Relaxed structures: Pmc21 ScAlN2(100) [wurtzite (11-20)] on Pbca ZnAs(001)

3 cells of ScAlN2(100) on 2 of ZnAs(001), with [010] along [100]; the film is strained by −2.5% and −4.3% in the plane and +4.0% along its normal. The learned potential PET-MAD placed the film on the substrate, for up to three pairs of terminations. DFT then relaxed up to 6 Å on each side of the interface, with the rest of the substrate held and the rest of the film rigid, and the same atoms of each slab alone.

The interface (36 Al, 48 As, 72 N, 36 Sc and 48 Zn atoms), relaxed in r2SCAN+rVV10:
240
Lattice="5.6609 0 0 0 14.4295 0 0 0 56" pbc="T T F"
As 4.888 0.39 7.28
As 3.6 4 7.278
As 4.888 7.605 7.28
As 3.6 11.214 7.278
Zn 5.591 2.583 7.832
Zn 2.894 6.191 7.828
Zn 5.591 9.798 7.832
Zn 2.894 13.406 7.828
As 2.081 3.061 8.938
As 0.744 6.665 8.939
As 2.081 10.275 8.938
As 0.744 13.88 8.939
Zn 3.305 1.008 9.243
Zn 5.172 4.617 9.241
Zn 3.305 8.223 9.243
Zn 5.172 11.832 9.241
Zn 0.276 0.868 10.917
Zn 2.555 4.474 10.919
Zn 0.276 8.082 10.917
Zn 2.555 11.688 10.919
As 4.864 3.087 11.182
As 3.627 6.692 11.183
As 4.864 10.302 11.182
As 3.627 13.906 11.183
As 2.053 0.534 12.696
As 0.777 4.141 12.696
As 2.053 7.749 12.696
As 0.777 11.356 12.696
Zn 3.051 2.771 12.936
Zn 5.441 6.379 12.936
Zn 3.051 9.986 12.936
Zn 5.441 13.593 12.936
Zn 0.22 2.771 14.692
Zn 2.61 6.379 14.692
Zn 0.22 9.986 14.692
Zn 2.61 13.593 14.692
As 4.884 0.534 14.932
As 3.608 4.141 14.932
As 4.884 7.749 14.932
As 3.608 11.356 14.932
As 2.053 3.074 16.461
As 0.777 6.681 16.461
As 2.053 10.288 16.461
As 0.777 13.896 16.461
Zn 3.051 0.836 16.701
Zn 5.441 4.444 16.701
Zn 3.051 8.051 16.701
Zn 5.441 11.658 16.701
Zn 0.22 0.836 18.457
Zn 2.61 4.444 18.457
Zn 0.22 8.051 18.457
Zn 2.61 11.658 18.457
As 4.884 3.074 18.697
As 3.608 6.681 18.697
As 4.884 10.288 18.697
As 3.608 13.896 18.697
As 2.053 0.534 20.227
As 0.777 4.141 20.227
As 2.053 7.749 20.227
As 0.777 11.356 20.227
Zn 3.051 2.771 20.467
Zn 5.441 6.379 20.467
Zn 3.051 9.986 20.467
Zn 5.441 13.593 20.467
Zn 0.22 2.771 22.223
Zn 2.61 6.379 22.223
Zn 0.22 9.986 22.223
Zn 2.61 13.593 22.223
As 4.884 0.534 22.463
As 3.608 4.141 22.463
As 4.884 7.749 22.463
As 3.608 11.356 22.463
As 2.031 3.036 23.939
As 0.781 13.812 23.922
As 2.072 10.289 23.999
As 0.754 6.701 24.05
Zn 3.048 0.822 24.211
Zn 5.433 4.465 24.238
Zn 3.029 8.019 24.309
Zn 5.432 11.577 24.284
Zn 0.249 0.808 25.807
Zn 2.565 4.388 25.897
Zn 0.586 8.287 26.031
Zn 2.665 11.726 25.979
As 4.838 2.963 26.102
As 3.688 13.885 26.155
As 3.608 6.551 26.333
As 4.89 10.342 26.373
Zn 2.612 9.302 26.958
As 2.104 0.516 27.605
Zn 2.917 2.74 27.788
As 0.667 3.769 27.804
As 0.904 11.487 27.78
Zn 5.416 6 27.894
Zn 5.565 13.858 27.956
As 2.103 6.82 28.291
N 2.828 8.197 29.403
N 4.894 0.515 29.526
N 3.455 3.255 29.623
Al 5.073 2.39 29.7
N 3.315 12.211 29.698
Al 3.214 14.129 29.684
Al 3.191 5.066 29.823
N 4.741 6.057 29.757
Al 3.001 10.088 29.773
Al 5.081 11.692 29.788
N 4.849 9.815 29.86
Al 4.735 7.907 29.954
Sc 0.231 0.08 31.31
N 2.348 0.275 31.333
Sc 2.32 2.523 31.253
Sc 0.181 5.053 31.263
N 0.236 2.766 31.373
Sc 2.182 7.46 31.369
N 0.169 12.327 31.438
N 2.252 5.27 31.463
N 2.302 10.06 31.542
Sc 2.267 12.186 31.477
N 0.179 7.714 31.591
Sc 0.258 9.806 31.589
Al 3.164 0.065 33.124
N 4.953 0.559 33.072
Al 5.029 2.444 33.088
N 3.217 2.925 33.054
Al 3.123 4.825 33.117
N 4.914 5.335 33.078
N 3.217 7.772 33.106
Al 4.977 7.218 33.182
Al 3.142 9.642 33.182
N 4.858 10.239 33.22
Al 4.983 12.085 33.175
N 3.244 12.64 33.169
Sc 0.22 0.14 34.857
N 2.306 0.367 34.857
Sc 2.26 2.542 34.858
N 0.172 2.79 34.857
Sc 0.22 4.949 34.857
N 2.306 5.176 34.857
Sc 2.26 7.352 34.858
N 0.172 7.6 34.857
Sc 0.22 9.759 34.857
N 2.306 9.986 34.857
Sc 2.26 12.162 34.858
N 0.172 12.41 34.857
Al 3.146 0.03 36.583
N 4.908 0.579 36.583
Al 5.002 2.443 36.584
N 3.235 2.966 36.583
Al 3.146 4.84 36.583
N 4.908 5.389 36.583
Al 5.002 7.253 36.584
N 3.235 7.776 36.583
Al 3.146 9.649 36.583
N 4.908 10.199 36.583
Al 5.002 12.062 36.584
N 3.235 12.586 36.583
Sc 0.22 0.14 38.31
N 2.306 0.367 38.31
Sc 2.26 2.542 38.311
N 0.172 2.79 38.31
Sc 0.22 4.949 38.31
N 2.306 5.176 38.31
Sc 2.26 7.352 38.311
N 0.172 7.6 38.31
Sc 0.22 9.759 38.31
N 2.306 9.986 38.31
Sc 2.26 12.162 38.311
N 0.172 12.41 38.31
Al 3.146 0.03 40.037
N 4.908 0.579 40.037
Al 5.002 2.443 40.037
N 3.235 2.966 40.036
Al 3.146 4.84 40.037
N 4.908 5.389 40.037
Al 5.002 7.253 40.037
N 3.235 7.776 40.036
Al 3.146 9.649 40.037
N 4.908 10.199 40.037
Al 5.002 12.062 40.037
N 3.235 12.586 40.036
Sc 0.22 0.14 41.763
N 2.306 0.367 41.764
Sc 2.26 2.542 41.764
N 0.172 2.79 41.763
Sc 0.22 4.949 41.763
N 2.306 5.176 41.764
Sc 2.26 7.352 41.764
N 0.172 7.6 41.763
Sc 0.22 9.759 41.763
N 2.306 9.986 41.764
Sc 2.26 12.162 41.764
N 0.172 12.41 41.763
Al 3.146 0.03 43.49
N 4.908 0.579 43.49
Al 5.002 2.443 43.49
N 3.235 2.966 43.49
Al 3.146 4.84 43.49
N 4.908 5.389 43.49
Al 5.002 7.253 43.49
N 3.235 7.776 43.49
Al 3.146 9.649 43.49
N 4.908 10.199 43.49
Al 5.002 12.062 43.49
N 3.235 12.586 43.49
Sc 0.225 0.148 45.213
N 2.314 0.377 45.199
Sc 2.263 2.552 45.218
N 0.175 2.788 45.197
Sc 0.225 4.958 45.213
N 2.314 5.187 45.199
Sc 2.263 7.362 45.218
N 0.175 7.597 45.197
Sc 0.225 9.768 45.213
N 2.314 9.997 45.199
Sc 2.263 12.172 45.218
N 0.175 12.407 45.197
Al 3.121 0.064 46.941
Al 5.03 2.47 46.939
Al 3.121 4.874 46.941
Al 5.03 7.28 46.939
Al 3.121 9.684 46.941
Al 5.03 12.09 46.939
N 4.917 0.576 46.968
N 3.234 2.979 46.972
N 4.917 5.386 46.968
N 3.234 7.789 46.972
N 4.917 10.196 46.968
N 3.234 12.599 46.972
N 2.239 0.431 48.574
N 0.252 2.834 48.571
N 2.239 5.24 48.574
N 0.252 7.644 48.571
N 2.239 10.05 48.574
N 0.252 12.454 48.571
Sc 0.235 0.189 48.681
Sc 2.256 2.592 48.686
Sc 0.235 4.999 48.681
Sc 2.256 7.402 48.686
Sc 0.235 9.808 48.681
Sc 2.256 12.212 48.686

The strained slab of Pmc21 ScAlN2(100) [wurtzite (11-20)] alone (36 Al, 72 N and 36 Sc atoms), relaxed in r2SCAN+rVV10:
144
Lattice="5.6609 0 0 0 14.4295 0 0 0 33.6" pbc="T T F"
N 5.047 0.584 7.281
N 3.253 2.989 7.281
N 5.047 5.393 7.281
N 3.253 7.798 7.281
N 5.047 10.203 7.281
N 3.253 12.608 7.28
Al 4.897 2.343 7.559
Al 3.402 4.748 7.558
Al 4.897 7.153 7.559
Al 3.402 9.557 7.559
Al 4.897 11.962 7.559
Al 3.402 14.367 7.558
Sc 0.336 0.112 9.008
Sc 2.303 2.516 9.008
Sc 0.336 4.922 9.009
Sc 2.303 7.326 9.008
Sc 0.336 9.732 9.009
Sc 2.303 12.136 9.008
N 2.406 0.369 9.088
N 0.233 2.775 9.088
N 2.406 5.179 9.088
N 0.233 7.585 9.088
N 2.406 9.989 9.088
N 0.233 12.395 9.088
N 5 0.533 10.756
Al 5.064 2.403 10.791
N 3.3 2.935 10.756
Al 3.236 4.805 10.79
N 5 5.342 10.756
Al 5.064 7.213 10.791
N 3.3 7.745 10.756
Al 3.236 9.615 10.79
N 5 10.152 10.756
Al 5.064 12.023 10.79
N 3.3 12.554 10.756
Al 3.236 14.425 10.79
Sc 0.3 0.107 12.493
N 2.386 0.334 12.493
Sc 2.34 2.51 12.493
N 0.252 2.758 12.493
Sc 0.3 4.917 12.493
N 2.386 5.144 12.493
Sc 2.34 7.32 12.493
N 0.252 7.568 12.493
Sc 0.3 9.727 12.493
N 2.386 9.954 12.493
Sc 2.34 12.129 12.493
N 0.252 12.377 12.493
N 4.988 0.546 14.219
Al 5.082 2.41 14.219
N 3.316 2.934 14.219
Al 3.226 4.807 14.219
N 4.988 5.356 14.219
Al 5.082 7.22 14.219
N 3.316 7.743 14.219
Al 3.226 9.617 14.219
N 4.988 10.166 14.219
Al 5.082 12.03 14.219
N 3.316 12.553 14.219
Al 3.226 14.427 14.219
Sc 0.3 0.107 15.946
N 2.386 0.334 15.946
Sc 2.34 2.51 15.947
N 0.252 2.758 15.946
Sc 0.3 4.917 15.946
N 2.386 5.144 15.946
Sc 2.34 7.32 15.947
N 0.252 7.568 15.946
Sc 0.3 9.727 15.946
N 2.386 9.954 15.946
Sc 2.34 12.129 15.947
N 0.252 12.377 15.946
N 4.988 0.546 17.672
Al 5.082 2.41 17.672
N 3.316 2.934 17.672
Al 3.226 4.807 17.672
N 4.988 5.356 17.672
Al 5.082 7.22 17.672
N 3.316 7.743 17.672
Al 3.226 9.617 17.672
N 4.988 10.166 17.672
Al 5.082 12.03 17.672
N 3.316 12.553 17.672
Al 3.226 14.427 17.672
Sc 0.3 0.107 19.399
N 2.386 0.334 19.399
Sc 2.34 2.51 19.4
N 0.252 2.758 19.399
Sc 0.3 4.917 19.399
N 2.386 5.144 19.399
Sc 2.34 7.32 19.4
N 0.252 7.568 19.399
Sc 0.3 9.727 19.399
N 2.386 9.954 19.399
Sc 2.34 12.129 19.4
N 0.252 12.377 19.399
N 4.988 0.546 21.126
Al 5.082 2.41 21.126
N 3.316 2.934 21.125
Al 3.226 4.807 21.125
N 4.988 5.356 21.126
Al 5.082 7.22 21.126
N 3.316 7.743 21.125
Al 3.226 9.617 21.125
N 4.988 10.166 21.126
Al 5.082 12.03 21.126
N 3.316 12.553 21.125
Al 3.226 14.427 21.125
Sc 0.305 0.116 22.849
N 2.394 0.345 22.835
N 0.255 2.755 22.833
Sc 0.305 4.926 22.849
N 2.394 5.155 22.835
N 0.255 7.565 22.833
Sc 0.305 9.735 22.849
N 2.394 9.965 22.835
N 0.255 12.375 22.833
Sc 2.343 2.52 22.854
Sc 2.343 7.33 22.854
Sc 2.343 12.14 22.854
Al 3.201 0.032 24.577
N 4.997 0.544 24.604
Al 5.11 2.438 24.575
N 3.314 2.947 24.608
Al 3.201 4.842 24.577
N 4.997 5.353 24.604
Al 5.11 7.248 24.575
N 3.314 7.757 24.608
Al 3.201 9.652 24.577
N 4.997 10.163 24.604
Al 5.11 12.058 24.575
N 3.314 12.567 24.608
N 2.32 0.398 26.21
N 0.333 2.802 26.207
N 2.32 5.208 26.21
N 0.333 7.612 26.207
N 2.32 10.018 26.21
N 0.333 12.422 26.207
Sc 0.315 0.156 26.317
Sc 2.337 2.56 26.321
Sc 0.315 4.966 26.317
Sc 2.337 7.37 26.321
Sc 0.315 9.776 26.317
Sc 2.337 12.18 26.321

The interface (36 Al, 48 As, 72 N, 36 Sc and 48 Zn atoms), relaxed in r2SCAN+rVV10:
240
Lattice="5.6609 0 0 0 14.4295 0 0 0 56" pbc="T T F"
As 4.888 0.39 7.054
As 3.6 4 7.051
As 4.888 7.605 7.054
As 3.6 11.214 7.051
Zn 5.591 2.583 7.605
Zn 2.894 6.191 7.602
Zn 5.591 9.798 7.605
Zn 2.894 13.406 7.602
As 2.081 3.061 8.712
As 0.744 6.665 8.713
As 2.081 10.275 8.712
As 0.744 13.88 8.713
Zn 3.305 1.008 9.016
Zn 5.172 4.617 9.014
Zn 3.305 8.223 9.016
Zn 5.172 11.832 9.014
Zn 0.276 0.868 10.691
Zn 2.555 4.474 10.693
Zn 0.276 8.082 10.691
Zn 2.555 11.688 10.693
As 4.864 3.087 10.956
As 3.627 6.692 10.957
As 4.864 10.302 10.956
As 3.627 13.906 10.957
As 2.053 0.534 12.47
As 0.777 4.141 12.47
As 2.053 7.749 12.47
As 0.777 11.356 12.47
Zn 3.051 2.771 12.71
Zn 5.441 6.379 12.71
Zn 3.051 9.986 12.71
Zn 5.441 13.593 12.71
Zn 0.22 2.771 14.466
Zn 2.61 6.379 14.466
Zn 0.22 9.986 14.466
Zn 2.61 13.593 14.466
As 4.884 0.534 14.706
As 3.608 4.141 14.706
As 4.884 7.749 14.706
As 3.608 11.356 14.706
As 2.053 3.074 16.235
As 0.777 6.681 16.235
As 2.053 10.288 16.235
As 0.777 13.896 16.235
Zn 3.051 0.836 16.475
Zn 5.441 4.444 16.475
Zn 3.051 8.051 16.475
Zn 5.441 11.658 16.475
Zn 0.22 0.836 18.231
Zn 2.61 4.444 18.231
Zn 0.22 8.051 18.231
Zn 2.61 11.658 18.231
As 4.884 3.074 18.471
As 3.608 6.681 18.471
As 4.884 10.288 18.471
As 3.608 13.896 18.471
As 2.053 0.534 20
As 0.777 4.141 20
As 2.053 7.749 20
As 0.777 11.356 20
Zn 3.051 2.771 20.241
Zn 5.441 6.379 20.241
Zn 3.051 9.986 20.241
Zn 5.441 13.593 20.241
Zn 0.22 2.771 21.996
Zn 2.61 6.379 21.996
Zn 0.22 9.986 21.996
Zn 2.61 13.593 21.996
As 4.884 0.534 22.237
As 3.608 4.141 22.237
As 4.884 7.749 22.237
As 3.608 11.356 22.237
As 2.014 3.081 23.726
As 0.789 13.868 23.747
As 0.771 6.706 23.772
As 2.067 10.296 23.794
Zn 3.125 0.893 23.988
Zn 5.422 4.504 23.983
Zn 3.032 8.017 24.026
Zn 5.406 11.617 24.047
Zn 0.536 1.265 25.425
Zn 2.505 11.922 25.673
Zn 2.552 4.377 25.785
As 4.72 3.108 25.857
Zn 0.102 7.897 25.876
As 3.555 6.607 26.023
As 3.642 14.039 26.018
As 4.981 10.272 26.112
Zn 0.188 13.648 26.985
Zn 2.792 9.784 27.083
As 0.591 4.203 27.313
As 2 0.815 27.361
As 1.947 7.627 27.535
As 0.919 11.422 27.589
Zn 5.494 6.289 28.085
Zn 2.386 3.114 28.361
Sc 5.054 3.311 29.822
N 3.063 3.924 29.947
Sc 2.997 6.253 29.854
Sc 3.004 0.722 29.953
N 5.044 6.444 29.963
Sc 5.048 8.654 29.989
Sc 5.148 12.914 29.971
N 4.936 1.279 30.096
Sc 2.911 10.818 30.051
N 3.05 8.652 30.202
N 4.959 10.867 30.247
N 3.132 13.126 30.22
N 0.34 3.946 31.51
N 2.017 1.511 31.568
Al 2.134 3.392 31.572
Al 0.25 5.831 31.578
N 2.043 6.34 31.624
Al 0.242 0.939 31.674
N 0.393 13.494 31.675
Al 2.132 8.236 31.77
N 0.35 8.71 31.759
N 1.986 11.082 31.801
Al 2.147 12.94 31.827
Al 0.222 10.581 31.859
Sc 5.072 3.513 33.336
Sc 2.987 1.14 33.37
N 5.096 1.324 33.408
N 2.943 3.69 33.362
Sc 2.97 5.851 33.382
N 5.082 6.056 33.371
Sc 5.022 8.201 33.432
Sc 5.015 13.127 33.413
N 2.958 8.502 33.476
Sc 3.028 10.64 33.468
N 5.067 10.975 33.505
N 2.948 13.394 33.478
Al 0.253 0.948 35.137
N 2.014 1.497 35.137
Al 2.108 3.361 35.137
N 0.342 3.884 35.137
Al 0.253 5.758 35.137
N 2.014 6.307 35.137
Al 2.108 8.171 35.137
N 0.342 8.694 35.137
Al 0.253 10.567 35.137
N 2.014 11.116 35.137
Al 2.108 12.98 35.137
N 0.342 13.504 35.137
Sc 2.988 1.057 36.864
N 5.074 1.284 36.864
Sc 5.027 3.46 36.864
N 2.939 3.708 36.864
Sc 2.988 5.867 36.864
N 5.074 6.094 36.864
Sc 5.027 8.27 36.864
N 2.939 8.518 36.864
Sc 2.988 10.677 36.864
N 5.074 10.904 36.864
Sc 5.027 13.08 36.864
N 2.939 13.328 36.864
Al 0.253 0.948 38.59
N 2.014 1.497 38.59
Al 2.108 3.361 38.59
N 0.342 3.884 38.59
Al 0.253 5.758 38.59
N 2.014 6.307 38.59
Al 2.108 8.171 38.59
N 0.342 8.694 38.59
Al 0.253 10.567 38.59
N 2.014 11.116 38.59
Al 2.108 12.98 38.59
N 0.342 13.504 38.59
Sc 2.988 1.057 40.317
N 5.074 1.284 40.317
Sc 5.027 3.46 40.318
N 2.939 3.708 40.317
Sc 2.988 5.867 40.317
N 5.074 6.094 40.317
Sc 5.027 8.27 40.318
N 2.939 8.518 40.317
Sc 2.988 10.677 40.317
N 5.074 10.904 40.317
Sc 5.027 13.08 40.318
N 2.939 13.328 40.317
Al 0.253 0.948 42.043
N 2.014 1.497 42.043
Al 2.108 3.361 42.044
N 0.342 3.884 42.043
Al 0.253 5.758 42.043
N 2.014 6.307 42.043
Al 2.108 8.171 42.044
N 0.342 8.694 42.043
Al 0.253 10.567 42.043
N 2.014 11.116 42.043
Al 2.108 12.98 42.044
N 0.342 13.504 42.043
Sc 2.988 1.057 43.77
N 5.074 1.284 43.77
Sc 5.027 3.46 43.771
N 2.939 3.708 43.77
Sc 2.988 5.867 43.77
N 5.074 6.094 43.77
Sc 5.027 8.27 43.771
N 2.939 8.518 43.77
Sc 2.988 10.677 43.77
N 5.074 10.904 43.77
Sc 5.027 13.08 43.771
N 2.939 13.328 43.77
Al 0.263 0.95 45.465
N 2.026 1.489 45.511
Al 2.091 3.359 45.466
N 0.326 3.889 45.512
Al 0.263 5.76 45.465
N 2.026 6.299 45.511
Al 2.091 8.169 45.466
N 0.326 8.699 45.512
Al 0.263 10.57 45.465
N 2.026 11.109 45.511
Al 2.091 12.979 45.466
N 0.326 13.509 45.512
N 5.093 1.32 47.175
N 2.924 3.726 47.176
N 5.093 6.13 47.175
N 2.924 8.536 47.176
N 5.093 10.94 47.175
N 2.924 13.346 47.176
Sc 3.023 1.061 47.251
Sc 4.995 3.466 47.254
Sc 3.023 5.871 47.251
Sc 4.995 8.276 47.254
Sc 3.023 10.681 47.251
Sc 4.995 13.086 47.254
Al 0.44 0.887 48.681
Al 1.918 3.291 48.683
Al 0.44 5.697 48.681
Al 1.918 8.101 48.683
Al 0.44 10.507 48.681
Al 1.918 12.91 48.683
N 2.078 1.537 48.981
N 0.282 3.942 48.982
N 2.078 6.347 48.981
N 0.282 8.752 48.982
N 2.078 11.157 48.981
N 0.282 13.562 48.982

The strained slab of Pmc21 ScAlN2(100) [wurtzite (11-20)] alone (36 Al, 72 N and 36 Sc atoms), relaxed in r2SCAN+rVV10:
144
Lattice="5.6609 0 0 0 14.4295 0 0 0 33.6" pbc="T T F"
Sc 2.986 1.099 7.293
Sc 5.025 3.504 7.292
Sc 2.986 5.909 7.293
Sc 5.025 8.314 7.292
Sc 2.986 10.718 7.293
Sc 5.025 13.123 7.292
N 4.991 1.37 7.405
N 3.02 3.775 7.406
N 4.991 6.18 7.405
N 3.02 8.584 7.406
N 4.991 10.989 7.405
N 3.02 13.394 7.406
Al 0.227 0.982 9.032
N 2.015 1.503 8.999
Al 2.124 3.388 9.033
N 0.335 3.907 8.998
Al 0.227 5.792 9.032
N 2.015 6.313 9
Al 2.124 8.198 9.033
N 0.335 8.717 8.998
Al 0.227 10.602 9.033
N 2.015 11.123 9
Al 2.124 13.008 9.033
N 0.335 13.527 8.998
Sc 2.989 1.072 10.745
Sc 5.022 3.474 10.743
Sc 2.989 5.881 10.746
Sc 5.022 8.284 10.743
Sc 2.989 10.691 10.746
Sc 5.022 13.094 10.743
N 5.078 1.311 10.766
N 2.934 3.721 10.767
N 5.078 6.121 10.766
N 2.934 8.531 10.767
N 5.078 10.931 10.767
N 2.934 13.341 10.767
Al 0.248 0.954 12.475
N 2.01 1.503 12.475
Al 2.104 3.367 12.475
N 0.338 3.89 12.475
Al 0.248 5.764 12.475
N 2.01 6.313 12.475
Al 2.104 8.177 12.475
N 0.338 8.7 12.475
Al 0.248 10.574 12.475
N 2.01 11.123 12.475
Al 2.104 12.987 12.475
N 0.338 13.51 12.475
Sc 2.983 1.064 14.201
N 5.069 1.291 14.202
Sc 5.023 3.466 14.202
N 2.935 3.715 14.202
Sc 2.983 5.874 14.201
N 5.069 6.101 14.202
Sc 5.023 8.276 14.202
N 2.935 8.524 14.202
Sc 2.983 10.684 14.201
N 5.069 10.911 14.202
Sc 5.023 13.086 14.202
N 2.935 13.334 14.202
Al 0.248 0.954 15.928
N 2.01 1.503 15.928
Al 2.104 3.367 15.928
N 0.338 3.89 15.928
Al 0.248 5.764 15.928
N 2.01 6.313 15.928
Al 2.104 8.177 15.928
N 0.338 8.7 15.928
Al 0.248 10.574 15.928
N 2.01 11.123 15.928
Al 2.104 12.987 15.928
N 0.338 13.51 15.928
Sc 2.983 1.064 17.655
N 5.069 1.291 17.655
Sc 5.023 3.466 17.656
N 2.935 3.715 17.655
Sc 2.983 5.874 17.655
N 5.069 6.101 17.655
Sc 5.023 8.276 17.656
N 2.935 8.524 17.655
Sc 2.983 10.684 17.655
N 5.069 10.911 17.655
Sc 5.023 13.086 17.656
N 2.935 13.334 17.655
Al 0.248 0.954 19.381
N 2.01 1.503 19.381
Al 2.104 3.367 19.381
N 0.338 3.89 19.381
Al 0.248 5.764 19.381
N 2.01 6.313 19.381
Al 2.104 8.177 19.381
N 0.338 8.7 19.381
Al 0.248 10.574 19.381
N 2.01 11.123 19.381
Al 2.104 12.987 19.381
N 0.338 13.51 19.381
Sc 2.983 1.064 21.108
N 5.069 1.291 21.108
Sc 5.023 3.466 21.109
N 2.935 3.715 21.108
Sc 2.983 5.874 21.108
N 5.069 6.101 21.108
Sc 5.023 8.276 21.109
N 2.935 8.524 21.108
Sc 2.983 10.684 21.108
N 5.069 10.911 21.108
Sc 5.023 13.086 21.109
N 2.935 13.334 21.108
Al 0.258 0.956 22.803
N 2.022 1.496 22.849
Al 2.087 3.365 22.804
N 0.322 3.896 22.849
Al 0.258 5.766 22.803
N 2.022 6.305 22.849
Al 2.087 8.175 22.804
N 0.322 8.706 22.849
Al 0.258 10.576 22.803
N 2.022 11.115 22.849
Al 2.087 12.985 22.804
N 0.322 13.515 22.849
N 5.089 1.327 24.513
N 2.919 3.733 24.514
N 5.089 6.137 24.513
N 2.919 8.542 24.514
N 5.089 10.947 24.513
N 2.919 13.352 24.514
Sc 3.019 1.068 24.589
Sc 4.991 3.473 24.592
Sc 3.019 5.878 24.589
Sc 4.991 8.283 24.592
Sc 3.019 10.688 24.589
Sc 4.991 13.093 24.592
Al 0.435 0.894 26.019
Al 1.913 3.297 26.021
Al 0.435 5.704 26.019
Al 1.913 8.107 26.021
Al 0.435 10.514 26.019
Al 1.913 12.917 26.021
N 2.074 1.544 26.319
N 0.278 3.949 26.32
N 2.074 6.354 26.319
N 0.278 8.759 26.32
N 2.074 11.163 26.319
N 0.278 13.569 26.32
